Relaxed surfaces of Hf2Y2O7 (Fd-3m)

Miller indices refer to the conventional cell with roughly a = 10.4 Å. A slab's termination, or an adsorbate's site, needn't be the most stable one. Unless it was free, the lattice is the bulk crystal's, which may come from another functional.

A (211) slab (20 Hf, 70 O and 20 Y atoms), relaxed in r2SCAN with the first 38 atoms held:
110
Lattice="7.3943 0 0 0 18.1123 0 0 0 25.9727" pbc="T T F"
O 1.849 2.043 11.165
O 1.849 6.571 11.165
O 3.968 8.08 11.762
O 7.123 8.08 11.762
O 3.968 12.608 11.762
O 7.123 12.608 11.762
Hf 0 6.037 11.919
Hf 3.697 6.037 11.919
Y 0 15.094 11.919
Y 3.697 15.094 11.919
O 0.271 3.995 12.076
O 3.426 3.995 12.076
O 0.271 17.579 12.076
O 3.426 17.579 12.076
O 5.546 5.504 12.673
O 5.546 10.032 12.673
Hf 1.849 3.019 12.986
Y 5.546 3.019 12.986
O 1.849 9.811 12.986
Y 1.849 12.075 12.986
Hf 5.546 12.075 12.986
O 1.849 14.339 12.986
O 5.546 0.533 13.3
O 5.546 14.117 13.3
O 0.271 2.043 13.897
O 3.426 2.043 13.897
O 0.271 6.571 13.897
O 3.426 6.571 13.897
Hf 0 0 14.054
Hf 3.697 0 14.054
Y 0 9.056 14.054
Y 3.697 9.056 14.054
O 3.968 11.542 14.21
O 7.123 11.542 14.21
O 3.968 16.07 14.21
O 7.123 16.07 14.21
O 1.849 3.995 14.808
O 1.849 17.579 14.808
O 6.182 7.09 7.577
O 0.104 15.266 7.598
O 2.959 16.25 7.57
O 0.191 11.111 7.662
Hf 3.921 17.811 7.77
Y 7.327 9.113 7.873
O 5.518 3.624 8.442
O 2.038 12.863 8.523
Hf 5.599 5.576 8.634
O 1.652 8.148 8.715
Hf 1.691 14.87 8.65
O 5.392 17.213 8.69
O 1.817 3.854 8.918
Y 5.779 14.864 8.902
Y 1.788 6.057 9.074
O 5.542 12.576 9.095
O 3.19 0.758 9.22
Hf 0.191 12.04 9.441
O 0.119 0.703 9.706
O 3.979 5.722 9.765
Hf 3.624 12.284 9.775
O 3.653 14.393 9.768
Y 0.022 2.875 9.878
Y 3.588 2.985 9.901
O 7.081 5.541 9.889
O 7.069 9.919 9.888
O 0.209 14.147 9.888
O 4.062 10.155 9.959
O 1.755 16.144 10.34
O 1.831 11.4 10.635
Hf 1.725 18.079 10.699
Y 1.968 9.231 10.765
O 5.453 2.241 10.931
Y 5.702 18.054 10.902
Hf 5.506 9.2 10.978
O 5.604 15.878 11.013
O 5.453 3.797 15.042
O 5.604 8.271 14.959
Hf 5.506 14.95 14.995
Y 5.702 6.095 15.071
Y 1.968 14.919 15.208
Hf 1.725 6.071 15.274
O 1.831 12.749 15.337
O 1.755 8.006 15.633
O 4.062 13.994 16.014
O 7.081 0.497 16.084
Y 3.588 3.052 16.072
Y 0.022 3.162 16.095
O 0.209 10.003 16.085
O 7.069 14.231 16.085
O 3.979 0.315 16.207
O 3.653 9.757 16.205
Hf 3.624 11.865 16.198
O 0.119 5.334 16.267
Hf 0.191 12.109 16.532
O 3.19 5.28 16.752
O 5.542 11.573 16.877
Y 1.788 18.093 16.899
O 1.817 2.183 17.055
Y 5.779 9.285 17.07
Hf 5.599 0.462 17.339
O 5.392 6.936 17.283
Hf 1.691 9.279 17.323
O 1.652 16.002 17.258
O 2.038 11.287 17.45
O 5.518 2.413 17.531
Y 7.327 15.037 18.1
Hf 3.921 6.339 18.202
O 0.191 13.039 18.31
O 2.959 7.9 18.403
O 0.104 8.884 18.375
O 6.182 17.059 18.396

A (111) slab (32 Hf, 112 O and 32 Y atoms), relaxed in r2SCAN with the first 76 atoms held:
176
Lattice="14.7886 0 0 -7.3943 12.8073 0 0 0 27.3748" pbc="T T F"
Hf 0 0 11.645
Hf 3.697 0 11.645
Hf 7.394 0 11.645
Hf 11.091 0 11.645
Hf -1.849 3.202 11.645
Y 1.849 3.202 11.645
Hf 5.546 3.202 11.645
Y 9.243 3.202 11.645
Hf -3.697 6.404 11.645
Hf 0 6.404 11.645
Hf 3.697 6.404 11.645
Hf 7.394 6.404 11.645
Hf -5.546 9.605 11.645
Y -1.849 9.605 11.645
Hf 1.849 9.605 11.645
Y 5.546 9.605 11.645
O -0.271 1.978 12.178
O 3.968 1.978 12.178
O 7.123 1.978 12.178
O 11.363 1.978 12.178
O 1.849 5.65 12.178
O 9.243 5.65 12.178
O -3.968 8.382 12.178
O 0.271 8.382 12.178
O 3.426 8.382 12.178
O 7.666 8.382 12.178
O -1.849 12.053 12.178
O 5.546 12.053 12.178
O -1.849 3.515 13.687
O 5.546 3.515 13.687
O -3.426 6.247 13.687
O -0.271 6.247 13.687
O 3.968 6.247 13.687
O 7.123 6.247 13.687
O -5.546 9.919 13.687
O 1.849 9.919 13.687
O -7.123 12.651 13.687
O -3.968 12.651 13.687
O 0.271 12.651 13.687
O 3.426 12.651 13.687
O 1.849 3.202 13.909
O 9.243 3.202 13.909
O -1.849 9.605 13.909
O 5.546 9.605 13.909
Y 0 2.135 14.664
Y 3.697 2.135 14.664
Y 7.394 2.135 14.664
Y 11.091 2.135 14.664
Hf -1.849 5.336 14.664
Y 1.849 5.336 14.664
Hf 5.546 5.336 14.664
Y 9.243 5.336 14.664
Y -3.697 8.538 14.664
Y 0 8.538 14.664
Y 3.697 8.538 14.664
Y 7.394 8.538 14.664
Hf -5.546 11.74 14.664
Y -1.849 11.74 14.664
Hf 1.849 11.74 14.664
Y 5.546 11.74 14.664
O 5.546 1.067 15.418
O 12.94 1.067 15.418
O 1.849 7.471 15.418
O 9.243 7.471 15.418
O 1.849 0.754 15.64
O 9.243 0.754 15.64
O -0.271 4.426 15.64
O 3.968 4.426 15.64
O 7.123 4.426 15.64
O 11.363 4.426 15.64
O -1.849 7.158 15.64
O 5.546 7.158 15.64
O -3.968 10.829 15.64
O 0.271 10.829 15.64
O 3.426 10.829 15.64
O 7.666 10.829 15.64
O -0.128 2.096 7.745
O 3.802 2.074 7.702
O 7.29 2.074 7.702
O 11.219 2.096 7.745
O 1.818 5.466 7.745
O 9.273 5.466 7.745
O -3.794 8.447 7.745
O 0.097 8.447 7.745
O -1.849 11.861 7.702
O -1.849 5.336 8.135
O 5.546 5.314 8.084
O -5.526 11.751 8.084
O 1.829 11.751 8.084
Hf 5.546 1.067 8.376
Hf 12.94 1.361 8.496
Hf 1.594 7.324 8.496
Hf 9.497 7.324 8.496
Y 1.977 1.111 8.632
Y 9.114 1.111 8.632
Y 3.724 4.136 8.632
Y 7.368 4.136 8.632
Y 0.025 4.255 8.639
Y 11.067 4.255 8.639
Y -1.849 7.5 8.639
Y -3.595 10.762 8.632
Y -0.102 10.762 8.632
Y 5.546 7.238 8.981
Y 3.495 10.789 8.981
Y 7.596 10.789 8.981
O 5.546 9.605 9.165
O 1.868 3.191 9.51
O 9.223 3.191 9.51
O -1.849 9.628 9.51
O 11.578 0.029 9.56
O 14.302 0.029 9.56
O 4.059 0.209 9.627
O 7.032 0.209 9.627
O 5.546 2.784 9.627
O 12.94 2.876 9.644
O 0.282 6.567 9.644
O 10.809 6.567 9.644
O 3.429 6.81 9.56
O 7.663 6.81 9.56
O 2.067 9.17 9.56
O 9.025 9.17 9.56
O 1.822 0.682 11.068
O 9.27 0.682 11.068
O -0.285 4.433 11.123
O 11.376 4.433 11.123
O 4.017 4.485 11.068
O 7.074 4.485 11.068
O -1.849 7.142 11.123
O -4.044 10.842 11.068
O 0.347 10.842 11.068
O 5.546 7.184 11.186
O 3.449 10.816 11.186
O 7.643 10.816 11.186
O 3.624 2.177 16.945
O 7.468 2.177 16.945
O -1.849 11.655 16.945
O 0.088 2.193 16.955
O 11.004 2.193 16.955
O 1.842 5.231 16.955
O 9.25 5.231 16.955
O -3.602 8.585 16.955
O -0.095 8.585 16.955
O 4.029 8.73 17.388
O 7.063 8.73 17.388
O 5.546 11.357 17.388
Y 5.546 1.067 17.546
Hf 1.887 1.205 17.643
Hf 9.204 1.205 17.643
Y 12.94 1.201 17.593
Hf 0.105 4.209 17.633
Hf 3.597 4.167 17.643
Hf 7.494 4.167 17.643
Hf 10.987 4.209 17.633
Hf 5.546 7.315 17.614
Y 1.733 7.404 17.593
Y 9.359 7.404 17.593
Hf -1.849 7.592 17.633
Hf -3.559 10.638 17.643
Hf -0.139 10.638 17.643
Hf 3.562 10.751 17.614
Hf 7.529 10.751 17.614
O -1.849 3.57 18.186
O 5.546 3.596 18.181
O 4.011 6.127 18.211
O 7.081 6.127 18.211
O -3.378 6.219 18.186
O -0.319 6.219 18.186
O -5.463 10.015 18.211
O 1.765 10.015 18.211
O -4.038 12.61 18.181
O 0.341 12.61 18.181
O -6.998 12.674 18.211
O 3.301 12.674 18.211
O 1.856 3.197 18.528
O 9.235 3.197 18.528
O -1.849 9.615 18.528
